Relaxed structures from a DFT study of N on O's site in amorphous InGaZnO4

They can include metastable forms and reference structures, such as a clean host or a free molecule. Learned potentials proposed many of the starting structures, and made any amorphous part.

A periodic cell (Ga24In24NO95Zn24, charge +1), relaxed in r2SCAN:
168
Lattice="12.747 0 0 0 12.747 0 0 0 12.747" pbc="T T T"
O 6.827 2.953 0.045
In 8.699 1.813 0.104
O 2.517 4.351 0.059
O 9.937 3.461 0.159
O 6.778 5.728 0.222
In 7.047 10.149 0.169
O 3.826 6.903 0.313
O 10.372 6.986 0.254
O 8.268 12.34 0.264
Zn 5.142 2.017 0.487
O 5.967 8.355 0.567
In 3.394 11.587 0.647
Ga 10.005 11.551 0.561
O 11.312 0.117 0.694
In 0.308 3.264 0.742
O 9.064 9.688 0.68
O 0.978 6.757 1.096
O 1.568 12.549 1.118
Zn 3.921 8.671 1.298
O 12.544 10.278 1.399
O 4.007 0.798 1.49
Zn 6.967 7.103 1.642
Zn 3.438 4.064 1.717
Zn 6.779 4.222 1.731
Zn 10.144 4.008 1.96
O 5.114 3.267 2.145
Ga 10.29 6.99 2.073
Zn 12.462 12.184 2.144
O 8.152 1.776 2.179
O 1.862 2.931 2.211
Ga 2.237 1.092 2.322
O 11.668 2.797 2.295
O 3.907 10.434 2.403
O 7.03 10.402 2.36
O 9.655 11.52 2.523
In 7.79 12.521 2.475
O 11.218 5.53 2.584
O 8.517 7.322 2.705
In 8.948 9.464 2.85
O 8.352 4.454 2.879
O 3.412 7.811 3.005
O 10.886 8.488 2.959
In 1.493 6.848 3.073
Ga 12.356 9.552 3.066
Zn 5.112 1.589 3.225
O 6.165 6.093 3.169
Ga 5.481 10.663 3.337
O 0.614 0.832 3.386
O 3.019 5.191 3.353
O 5.932 12.47 3.62
Ga 4.444 6.428 3.677
O 1.073 8.809 3.93
O 11.981 11.134 3.935
O 3.262 1.484 3.97
Ga 11.982 2.14 3.966
In 8.351 2.644 4.131
Zn 2.973 9.614 4.096
Ga 7.943 5.913 4.165
In 2.357 3.414 4.395
O 8.378 0.385 4.593
In 11.331 5.283 4.637
In 10.077 11.819 4.628
O 5.079 9.533 4.71
O 10.264 3.373 4.805
O 0.445 6.27 4.799
O 6.361 2.084 4.857
O 0.317 3.425 4.913
O 8.936 9.936 4.862
O 2.357 11.488 4.926
Zn 0.424 12.348 4.872
O 9.612 6.387 5.016
O 11.322 0.839 5.111
Ga 3.225 0.309 5.398
Ga 6.64 0.266 5.41
O 7.486 4.541 5.49
O 4.436 6.838 5.454
O 7.305 7.23 5.806
Ga 5.686 8.193 5.82
O 3.795 3.644 5.908
Zn 5.746 3.596 5.915
In 0.53 7.941 6.017
In 9.392 8.254 6.024
O 4.847 12.609 6.048
O 11.493 8.932 6.089
O 2.187 1.277 6.589
Zn 9.621 3.872 6.642
Zn 3.632 5.539 6.617
O 2.249 8.989 6.556
Zn 1.845 10.82 6.701
Ga 0.223 3.797 6.764
O 10.152 11.756 6.755
O 0.193 11.959 6.786
O 11.492 4.932 6.934
O 1.728 4.745 7.134
Ga 7.276 5.71 7.075
Zn 11.664 10.509 7.115
O 7.126 12.341 7.128
In 10.941 0.944 7.247
O 5.571 4.966 7.443
O 9.323 2.153 7.543
O 5.477 8.766 7.534
O 12.612 2.234 7.644
Ga 8.589 11.414 7.687
O 8.312 9.581 7.784
In 3.044 2.774 7.878
O 9.98 7.381 7.919
Ga 1.085 0.447 7.951
O 8.657 4.844 8.021
In 5.184 12.365 8.07
O 3.436 6.814 8.238
O 0.244 7.235 8.236
In 3.564 8.955 8.209
Ga 11.389 6.241 8.278
O 2.345 11.752 8.335
O 4.751 1.672 8.376
O 7.036 6.871 8.773
Zn 9.859 9.126 8.937
O 11.624 9.963 9.023
O 11.952 0.284 9.149
In 1.722 5.916 9.055
In 5.137 6.071 9.198
O 4.766 10.63 9.206
In 6.772 8.992 9.263
O 9.378 11.672 9.335
O 1.801 1.425 9.356
In 8.816 2.871 9.439
N 2.771 4.034 9.569
In 8.896 6.347 9.623
Zn 0.226 8.639 9.74
O 2.136 9.355 9.73
O 1.232 4.061 9.847
In 12.689 2.336 9.938
O 6.752 3.266 9.924
Ga 5.571 1.911 10.013
Ga 11.23 11.545 10.025
O 6.129 0.142 10.075
O 10.848 3.174 10.081
O 10.971 5.955 10.063
Ga 2.075 11.209 10.086
O 8.858 8.319 10.424
O 5.061 7.889 10.555
Zn 8.098 12.277 10.679
O 6.98 10.461 10.795
O 8.724 1.337 10.86
O 8.676 4.734 10.926
O 1.952 6.846 10.947
Ga 5.218 11.442 10.863
Zn 2.601 1.262 11.117
O 5.232 5.181 11.07
O 0.494 11.345 11.061
Zn 3.175 8.411 11.204
O 3.299 12.112 11.161
Zn 3.615 3.978 11.263
O 4.342 2.131 11.433
Ga 10.609 4.432 11.425
Ga 6.945 4.329 11.542
O 12.332 8.421 11.56
O 10.547 10.883 11.618
O 0.789 1.847 11.919
In 10.238 8.782 11.931
Ga 5.438 6.854 12.161
O 12.275 4.733 12.262
Zn 0.164 0.032 12.36
Zn 12.249 6.652 12.481
Ga 2.207 6.15 12.621
Zn 0.685 9.758 12.556
O 2.68 9.605 12.683
O 5.342 11.335 12.687

A periodic cell (Ga24In24NO95Zn24, charge +1), relaxed in HSE06:
168
Lattice="12.747 0 0 0 12.747 0 0 0 12.747" pbc="T T T"
O 6.816 2.957 0.03
In 8.673 1.824 0.106
O 2.546 4.353 0.051
O 9.909 3.461 0.164
O 6.758 5.724 0.211
In 7.035 10.141 0.166
O 3.814 6.929 0.263
O 10.374 7.017 0.273
O 8.268 12.361 0.275
Zn 5.124 2.023 0.478
O 5.97 8.351 0.563
In 3.405 11.583 0.647
Ga 9.992 11.565 0.552
O 11.329 0.087 0.706
In 0.317 3.254 0.735
O 9.054 9.708 0.669
O 0.987 6.72 1.115
O 1.595 12.56 1.107
Zn 3.925 8.673 1.291
O 12.612 10.261 1.437
O 4.022 0.786 1.506
Zn 6.959 7.088 1.639
Zn 3.429 4.07 1.731
Zn 6.781 4.203 1.711
Zn 10.153 4.011 1.957
O 5.109 3.262 2.132
Ga 10.273 7.005 2.086
Zn 12.489 12.159 2.139
O 8.13 1.777 2.178
O 1.864 2.925 2.204
Ga 2.253 1.092 2.32
O 11.69 2.807 2.293
O 3.925 10.436 2.404
O 7.032 10.41 2.353
O 9.647 11.522 2.525
In 7.798 12.524 2.478
O 11.184 5.542 2.599
O 8.506 7.345 2.698
In 8.946 9.478 2.843
O 8.334 4.456 2.878
O 10.877 8.507 2.949
O 3.404 7.798 2.992
In 1.491 6.848 3.084
Ga 12.357 9.547 3.09
Zn 5.114 1.588 3.228
O 6.156 6.116 3.185
Ga 5.495 10.662 3.344
O 0.631 0.819 3.378
O 3.018 5.189 3.376
O 5.951 12.465 3.627
Ga 4.437 6.437 3.695
Ga 12.024 2.131 3.948
O 1.078 8.8 3.946
O 11.974 11.132 3.944
O 3.263 1.49 3.981
In 8.351 2.651 4.117
Zn 2.972 9.627 4.066
Ga 7.926 5.913 4.16
In 2.372 3.412 4.406
O 8.388 0.395 4.583
In 11.299 5.291 4.641
In 10.078 11.829 4.62
O 5.086 9.529 4.709
O 10.24 3.394 4.809
O 0.408 6.285 4.784
O 6.376 2.093 4.855
O 0.344 3.407 4.914
O 8.958 9.935 4.854
O 2.371 11.492 4.937
Zn 0.428 12.342 4.867
O 9.593 6.406 4.999
O 11.323 0.855 5.093
Ga 3.233 0.313 5.41
Ga 6.652 0.278 5.402
O 7.471 4.559 5.488
O 4.424 6.847 5.465
O 7.299 7.247 5.821
Ga 5.678 8.197 5.836
O 3.79 3.633 5.933
Zn 5.747 3.603 5.922
In 0.526 7.928 6.029
In 9.399 8.256 6.009
O 11.5 8.92 6.101
O 4.86 12.631 6.055
O 2.194 1.257 6.612
Zn 3.633 5.537 6.637
O 2.215 8.979 6.609
Zn 9.618 3.868 6.654
Zn 1.844 10.819 6.699
O 10.153 11.775 6.743
Ga 0.23 3.806 6.757
O 0.188 11.96 6.772
O 11.493 4.933 6.919
O 1.715 4.783 7.119
Ga 7.281 5.723 7.069
Zn 11.655 10.515 7.108
O 7.14 12.348 7.116
In 10.957 0.954 7.226
O 5.577 4.992 7.45
O 9.352 2.155 7.569
O 12.611 2.245 7.638
O 5.463 8.76 7.553
Ga 8.601 11.424 7.683
O 8.314 9.598 7.792
In 3.043 2.744 7.89
O 9.978 7.374 7.9
Ga 1.073 0.423 7.965
O 8.65 4.854 8.015
In 5.22 12.375 8.064
O 0.237 7.22 8.247
In 3.556 8.95 8.225
Ga 11.383 6.234 8.267
O 3.44 6.813 8.265
O 4.749 1.661 8.393
O 2.296 11.726 8.353
O 7.055 6.888 8.782
Zn 9.862 9.104 8.924
O 11.616 9.963 9.018
O 11.958 0.275 9.13
In 1.722 5.911 9.051
In 5.159 6.105 9.189
O 4.753 10.661 9.184
In 6.786 8.992 9.255
O 9.377 11.698 9.328
O 1.787 1.412 9.357
In 8.829 2.854 9.454
N 2.723 4.013 9.547
In 8.904 6.338 9.62
Zn 0.223 8.638 9.747
O 2.148 9.343 9.749
O 1.221 4.046 9.806
In 12.689 2.329 9.926
O 6.768 3.246 9.921
Ga 5.58 1.903 10.019
O 10.96 5.92 10.04
Ga 11.216 11.544 10.01
O 6.135 0.136 10.079
O 10.849 3.142 10.109
Ga 2.076 11.195 10.103
O 8.891 8.303 10.424
O 5.073 7.893 10.551
Zn 8.096 12.28 10.677
O 6.971 10.442 10.79
Ga 5.214 11.435 10.849
O 8.714 1.341 10.876
O 8.674 4.733 10.92
O 1.929 6.822 10.948
O 5.242 5.185 11.037
Zn 2.601 1.255 11.108
O 0.498 11.338 11.071
Zn 3.615 3.991 11.227
Zn 3.166 8.383 11.221
O 3.3 12.107 11.164
O 4.339 2.14 11.421
Ga 10.606 4.413 11.429
Ga 6.942 4.327 11.524
O 12.324 8.423 11.569
O 10.54 10.89 11.611
O 0.779 1.853 11.913
In 10.238 8.794 11.936
Ga 5.442 6.858 12.147
O 12.257 4.727 12.287
Zn 0.172 0.034 12.361
Zn 12.24 6.654 12.51
Ga 2.203 6.138 12.621
Zn 0.688 9.763 12.556
O 2.69 9.613 12.686
O 5.34 11.321 12.67

A periodic cell (Ga24In24NO95Zn24, net moment 1 μB), relaxed in r2SCAN:
168
Lattice="12.747 0 0 0 12.747 0 0 0 12.747" pbc="T T T"
O 2.77 4.395 0.025
In 8.708 1.826 0.107
O 6.816 2.966 0.091
O 3.787 7.105 0.148
O 10.012 3.452 0.197
In 7.055 10.181 0.157
O 8.246 12.272 0.249
O 6.733 5.74 0.304
O 10.437 6.933 0.268
Zn 5.089 2.062 0.504
Ga 10.005 11.514 0.546
O 6.005 8.377 0.567
O 11.279 0.122 0.661
O 9.058 9.629 0.672
In 3.346 11.653 0.655
In 0.048 3.163 0.773
O 0.997 6.692 1.117
O 1.511 12.63 1.098
Zn 3.882 8.741 1.298
O 12.534 10.299 1.407
O 3.954 0.833 1.52
Zn 6.972 7.13 1.674
Zn 3.331 4 1.815
Zn 6.699 4.269 1.782
Zn 10.069 3.982 2.032
O 1.697 2.965 2.114
Ga 10.358 6.94 2.087
Zn 12.433 12.205 2.138
O 8.211 1.706 2.154
O 5.072 3.265 2.173
Ga 2.155 1.174 2.338
O 11.502 2.665 2.344
O 7.031 10.374 2.37
O 3.877 10.455 2.414
O 9.671 11.466 2.501
In 7.796 12.467 2.464
O 11.249 5.455 2.605
O 8.561 7.273 2.688
In 8.977 9.41 2.837
O 8.312 4.409 2.896
O 10.939 8.454 2.944
O 3.448 7.775 2.964
In 1.512 6.849 3.099
Ga 12.395 9.545 3.069
O 6.183 6.085 3.203
Zn 5.061 1.603 3.255
Ga 5.47 10.659 3.325
O 0.567 0.827 3.412
O 3.003 5.168 3.436
O 5.907 12.469 3.589
Ga 4.453 6.412 3.7
O 1.122 8.819 3.932
O 11.997 11.113 3.941
O 3.185 1.589 3.978
Ga 11.914 2.124 4.041
In 8.4 2.545 4.093
Zn 2.969 9.646 4.141
Ga 7.996 5.898 4.166
O 8.373 0.276 4.567
In 10.084 11.738 4.629
In 2.282 3.517 4.672
In 11.402 5.22 4.668
O 5.084 9.546 4.72
O 6.439 2.044 4.82
O 10.226 3.31 4.789
O 0.485 6.299 4.836
O 8.981 9.848 4.855
Zn 0.41 12.342 4.895
O 0.2 3.434 4.951
O 9.667 6.373 4.967
O 2.365 11.51 4.974
O 11.254 0.777 5.125
Ga 6.644 0.217 5.385
Ga 3.215 0.356 5.371
O 7.587 4.555 5.531
O 4.456 6.887 5.462
O 4.036 3.604 5.845
O 7.348 7.239 5.814
Ga 5.732 8.219 5.837
Zn 5.911 3.604 5.857
O 4.847 12.658 6.03
In 0.57 7.924 6.117
In 9.497 8.183 6.053
O 11.545 8.942 6.106
O 2.214 1.321 6.585
Zn 9.598 3.847 6.63
Zn 3.768 5.513 6.608
O 2.255 9.073 6.616
O 1.907 4.455 6.783
O 11.406 4.922 6.836
Zn 1.87 10.912 6.803
O 10.151 11.686 6.758
O 0.194 12.006 6.809
Ga 0.178 3.829 6.973
Ga 7.326 5.734 7.091
Zn 11.721 10.519 7.132
O 7.126 12.23 7.097
In 10.871 0.878 7.265
O 5.63 5 7.436
O 9.272 2.123 7.544
O 12.542 2.126 7.57
O 5.517 8.804 7.554
Ga 8.607 11.342 7.707
In 3.203 2.813 7.767
O 8.408 9.504 7.809
Ga 1.04 0.597 7.973
O 10.138 7.246 7.959
O 8.646 4.791 8.069
In 5.209 12.347 8.051
O 3.424 6.788 8.22
In 3.591 8.919 8.248
O 0.331 7.185 8.254
O 4.791 1.627 8.382
Ga 11.569 5.987 8.448
O 2.246 11.915 8.435
O 7.08 6.87 8.758
O 0.145 4.487 8.893
Zn 9.983 8.987 8.911
O 11.659 9.96 9.034
In 1.782 5.755 9.125
O 11.959 0.315 9.206
In 5.166 6.077 9.181
O 4.65 10.686 9.204
O 1.788 1.803 9.303
In 6.848 8.954 9.286
O 9.385 11.743 9.328
In 8.741 2.867 9.431
N 3.257 4.216 9.382
In 8.931 6.327 9.608
Zn 0.258 8.574 9.724
O 2.147 9.362 9.757
In 12.581 2.514 9.871
Ga 5.561 1.894 10.034
O 6.711 3.276 9.971
Ga 11.24 11.54 10.036
O 6.123 0.127 10.091
O 10.697 3.174 10.144
Ga 2.059 11.212 10.128
O 10.934 6.014 10.231
O 8.866 8.315 10.409
O 5.084 7.928 10.499
Zn 8.083 12.271 10.678
O 6.947 10.461 10.772
O 8.647 1.345 10.884
Ga 5.175 11.443 10.857
O 8.639 4.783 10.993
O 1.872 6.776 10.965
Zn 2.53 1.335 11.06
O 5.33 5.283 11.082
O 0.465 11.351 11.082
Zn 3.752 4.027 11.204
Zn 3.13 8.386 11.248
O 3.245 12.199 11.177
O 4.312 2.139 11.429
Ga 10.568 4.485 11.459
Ga 6.946 4.351 11.599
O 12.345 8.418 11.554
O 10.531 10.841 11.609
O 0.69 1.915 11.824
In 10.245 8.725 11.933
Ga 5.474 6.925 12.149
O 12.343 4.672 12.185
Zn 0.133 0.085 12.318
Zn 12.306 6.614 12.409
Zn 0.644 9.801 12.542
Ga 2.243 6.122 12.65
O 2.636 9.685 12.678
O 5.29 11.307 12.678

A periodic cell (Ga24In24NO95Zn24, net moment 1 μB), relaxed in HSE06:
168
Lattice="12.747 0 0 0 12.747 0 0 0 12.747" pbc="T T T"
O 2.822 4.419 0.027
In 8.673 1.84 0.104
O 6.8 2.974 0.078
O 3.792 7.122 0.124
O 9.968 3.456 0.195
In 7.047 10.18 0.153
O 6.717 5.738 0.3
O 10.442 6.97 0.29
O 8.24 12.279 0.252
Zn 5.067 2.065 0.5
Ga 9.993 11.527 0.537
O 6.018 8.376 0.566
O 11.292 0.097 0.668
O 9.051 9.646 0.663
In 3.356 11.646 0.652
In 0.046 3.141 0.753
O 1.015 6.668 1.14
O 1.532 12.625 1.086
Zn 3.889 8.738 1.299
O 12.578 10.282 1.432
O 3.963 0.814 1.536
Zn 6.968 7.115 1.677
Zn 3.314 3.997 1.833
Zn 6.691 4.26 1.772
O 1.694 2.938 2.05
Zn 10.074 3.99 2.023
O 8.188 1.696 2.144
Ga 10.346 6.955 2.104
Zn 12.453 12.183 2.13
O 5.063 3.256 2.165
Ga 2.161 1.169 2.328
O 11.511 2.673 2.33
O 7.034 10.38 2.366
O 3.896 10.451 2.417
O 9.664 11.466 2.499
In 7.8 12.462 2.463
O 11.222 5.468 2.621
O 8.554 7.29 2.692
In 8.977 9.421 2.829
O 8.299 4.403 2.899
O 10.931 8.47 2.944
O 3.447 7.749 2.956
In 1.516 6.845 3.116
Ga 12.396 9.54 3.085
O 6.177 6.088 3.217
Zn 5.057 1.603 3.259
Ga 5.484 10.654 3.335
O 0.576 0.819 3.398
O 2.998 5.151 3.467
O 5.921 12.462 3.596
Ga 4.449 6.403 3.716
O 1.13 8.813 3.936
O 11.991 11.108 3.947
O 3.175 1.609 3.986
Ga 11.937 2.121 4.017
In 8.407 2.536 4.069
Zn 2.964 9.665 4.114
Ga 7.991 5.889 4.168
O 8.38 0.278 4.554
In 10.085 11.742 4.619
In 2.298 3.521 4.724
In 11.393 5.213 4.669
O 5.094 9.54 4.724
O 6.46 2.051 4.816
O 10.209 3.313 4.781
O 0.462 6.318 4.834
O 9.004 9.843 4.846
O 0.207 3.429 4.935
Zn 0.409 12.341 4.885
O 9.662 6.373 4.959
O 2.379 11.522 4.977
O 11.253 0.786 5.103
Ga 6.653 0.228 5.376
Ga 3.221 0.369 5.375
O 7.583 4.572 5.546
O 4.453 6.882 5.472
O 7.349 7.25 5.828
Ga 5.728 8.213 5.848
O 4.052 3.594 5.893
Zn 5.927 3.601 5.876
In 9.511 8.178 6.032
O 4.855 12.685 6.033
In 0.563 7.917 6.131
O 11.55 8.935 6.12
O 2.218 1.315 6.596
Zn 9.58 3.852 6.625
Zn 3.785 5.509 6.643
O 2.224 9.069 6.656
O 10.144 11.707 6.746
O 1.904 4.432 6.763
O 11.408 4.915 6.827
Zn 1.871 10.919 6.794
O 0.191 12.005 6.793
Ga 0.174 3.824 6.97
Ga 7.334 5.751 7.099
Zn 11.707 10.53 7.126
O 7.131 12.24 7.086
In 10.873 0.891 7.235
O 5.64 5.035 7.463
O 9.29 2.13 7.559
O 12.538 2.121 7.559
O 5.5 8.771 7.575
Ga 8.609 11.353 7.701
In 3.192 2.797 7.786
O 8.4 9.523 7.812
O 10.136 7.241 7.942
Ga 1.026 0.583 7.972
In 5.229 12.363 8.044
O 8.645 4.799 8.075
O 3.413 6.781 8.254
O 0.327 7.173 8.262
In 3.579 8.915 8.253
O 4.78 1.621 8.403
Ga 11.566 5.978 8.438
O 2.213 11.902 8.44
O 7.106 6.893 8.769
O 0.146 4.478 8.881
Zn 9.979 8.975 8.895
O 11.649 9.962 9.027
O 11.95 0.307 9.185
In 1.766 5.754 9.153
In 5.188 6.138 9.179
O 4.646 10.711 9.175
O 1.769 1.791 9.296
In 6.865 8.96 9.28
O 9.377 11.752 9.322
In 8.752 2.861 9.438
N 3.219 4.207 9.381
In 8.943 6.327 9.609
Zn 0.252 8.581 9.728
O 2.157 9.358 9.766
In 12.572 2.499 9.851
Ga 5.57 1.887 10.041
O 6.729 3.257 9.975
Ga 11.222 11.54 10.02
O 6.126 0.122 10.091
Ga 2.057 11.208 10.131
O 10.701 3.155 10.157
O 10.93 5.987 10.212
O 8.897 8.309 10.411
O 5.099 7.941 10.502
Zn 8.081 12.277 10.677
O 6.94 10.448 10.767
Ga 5.173 11.436 10.839
O 8.643 1.352 10.893
Zn 2.529 1.33 11.044
O 8.639 4.792 10.988
O 1.859 6.765 10.982
O 5.354 5.299 11.05
O 0.468 11.345 11.08
Zn 3.79 4.043 11.198
O 3.246 12.193 11.172
Zn 3.126 8.383 11.257
O 4.31 2.143 11.42
Ga 10.563 4.471 11.459
Ga 6.95 4.356 11.587
O 12.338 8.42 11.559
O 10.528 10.849 11.603
O 0.672 1.912 11.805
In 10.248 8.739 11.938
Ga 5.482 6.932 12.144
O 12.313 4.671 12.217
Zn 0.138 0.079 12.316
Zn 12.302 6.618 12.447
Zn 0.647 9.804 12.542
Ga 2.256 6.123 12.662
O 2.644 9.691 12.686
O 5.285 11.29 12.658

A periodic cell (Ga24In24NO95Zn24, charge -1), relaxed in r2SCAN:
168
Lattice="12.747 0 0 0 12.747 0 0 0 12.747" pbc="T T T"
O 2.722 4.394 0.032
In 8.707 1.836 0.119
O 6.823 2.967 0.11
O 9.998 3.468 0.207
O 3.802 7.091 0.192
In 7.052 10.194 0.167
O 10.44 6.946 0.292
O 8.246 12.285 0.266
O 6.8 5.772 0.352
Zn 5.083 2.09 0.513
O 6.001 8.396 0.585
Ga 10.002 11.523 0.558
O 11.28 0.124 0.673
O 9.057 9.642 0.686
In 3.346 11.668 0.67
In 0.093 3.196 0.788
O 1.005 6.708 1.125
O 1.516 12.654 1.115
Zn 3.89 8.752 1.303
O 12.561 10.317 1.422
O 3.958 0.853 1.543
Zn 6.977 7.164 1.701
Zn 3.337 4.034 1.819
Zn 6.707 4.305 1.791
Zn 10.09 3.993 2.038
O 1.715 2.985 2.147
Ga 10.364 6.956 2.111
O 8.234 1.721 2.176
O 5.077 3.294 2.181
Zn 12.44 12.223 2.151
O 11.527 2.682 2.343
Ga 2.162 1.191 2.367
O 7.036 10.395 2.383
O 3.875 10.475 2.427
O 9.675 11.481 2.518
In 7.801 12.488 2.484
O 11.261 5.473 2.621
O 8.571 7.299 2.714
O 8.333 4.432 2.894
O 10.949 8.482 2.946
In 8.983 9.431 2.855
O 3.461 7.804 2.981
In 1.527 6.875 3.105
Ga 12.409 9.564 3.083
O 6.198 6.102 3.227
Zn 5.058 1.63 3.268
Ga 5.47 10.684 3.33
O 0.566 0.843 3.427
O 3.013 5.197 3.443
O 5.911 12.492 3.6
Ga 4.466 6.437 3.712
O 1.135 8.841 3.939
O 3.189 1.609 4.001
O 12.001 11.13 3.955
Ga 11.906 2.144 4.054
In 8.392 2.587 4.11
Ga 8.023 5.91 4.177
Zn 2.984 9.657 4.181
O 8.373 0.293 4.588
In 10.088 11.756 4.65
In 2.284 3.548 4.704
In 11.422 5.233 4.686
O 5.099 9.569 4.724
O 6.435 2.063 4.837
O 10.246 3.315 4.784
O 0.496 6.326 4.842
O 8.993 9.863 4.875
Zn 0.414 12.36 4.912
O 0.198 3.449 4.963
O 9.697 6.403 4.969
O 2.368 11.553 4.999
O 11.257 0.788 5.145
Ga 6.645 0.233 5.403
Ga 3.219 0.399 5.412
O 7.653 4.548 5.52
O 4.476 6.929 5.466
O 7.371 7.256 5.834
O 4.023 3.639 5.857
Zn 5.916 3.618 5.879
Ga 5.753 8.248 5.856
O 4.853 12.669 6.046
In 9.512 8.197 6.079
O 11.564 8.952 6.127
In 0.59 7.925 6.155
O 2.23 1.373 6.625
Zn 9.599 3.859 6.631
Zn 3.787 5.546 6.613
O 2.27 9.107 6.596
O 1.882 4.493 6.792
Zn 1.868 10.933 6.818
O 10.145 11.687 6.781
O 0.188 12.029 6.83
O 11.402 4.934 6.854
Ga 0.173 3.842 6.999
Ga 7.345 5.755 7.099
O 7.129 12.236 7.115
Zn 11.726 10.528 7.159
In 10.867 0.88 7.293
O 5.686 4.993 7.339
O 5.548 8.92 7.541
O 9.273 2.137 7.555
O 12.534 2.137 7.589
Ga 8.595 11.319 7.722
O 8.405 9.483 7.829
In 3.192 2.888 7.86
Ga 1.052 0.623 7.981
O 10.139 7.251 7.983
O 8.658 4.803 8.078
In 5.207 12.353 8.07
O 3.434 6.858 8.159
In 3.611 8.929 8.247
O 0.343 7.185 8.272
O 4.768 1.623 8.404
O 2.242 11.932 8.445
Ga 11.583 5.992 8.483
O 7.001 6.811 8.805
O 0.149 4.505 8.918
Zn 9.974 8.99 8.94
In 1.85 5.732 9.115
O 11.657 9.958 9.058
O 11.927 0.323 9.228
In 5.073 5.843 9.19
O 4.615 10.714 9.233
O 1.764 1.794 9.333
N 3.448 4.364 9.334
In 6.802 8.896 9.321
O 9.37 11.724 9.346
In 8.736 2.881 9.446
In 8.905 6.329 9.616
Zn 0.282 8.559 9.747
O 2.147 9.378 9.757
In 12.581 2.533 9.891
Ga 5.543 1.917 10.046
O 6.708 3.29 9.98
O 6.122 0.146 10.117
Ga 2.067 11.22 10.136
Ga 11.231 11.542 10.051
O 10.696 3.187 10.157
O 10.916 6.03 10.255
O 8.846 8.309 10.43
O 5.062 7.925 10.524
Zn 8.068 12.284 10.678
O 6.93 10.456 10.78
O 8.659 1.349 10.894
Ga 5.174 11.456 10.876
O 8.637 4.779 11
O 1.873 6.803 10.965
Zn 2.526 1.344 11.078
O 0.471 11.363 11.097
Zn 3.668 4.027 11.174
O 5.35 5.274 11.192
Zn 3.166 8.393 11.236
O 3.239 12.21 11.201
O 4.3 2.149 11.45
Ga 10.561 4.497 11.474
Ga 6.948 4.365 11.633
O 12.341 8.43 11.572
O 10.53 10.841 11.626
O 0.687 1.929 11.85
In 10.239 8.726 11.945
O 12.334 4.688 12.203
Ga 5.485 6.921 12.162
Zn 0.135 0.097 12.33
Zn 12.31 6.626 12.427
Zn 0.657 9.808 12.548
Ga 2.252 6.142 12.646
O 2.651 9.689 12.68
O 5.295 11.334 12.699
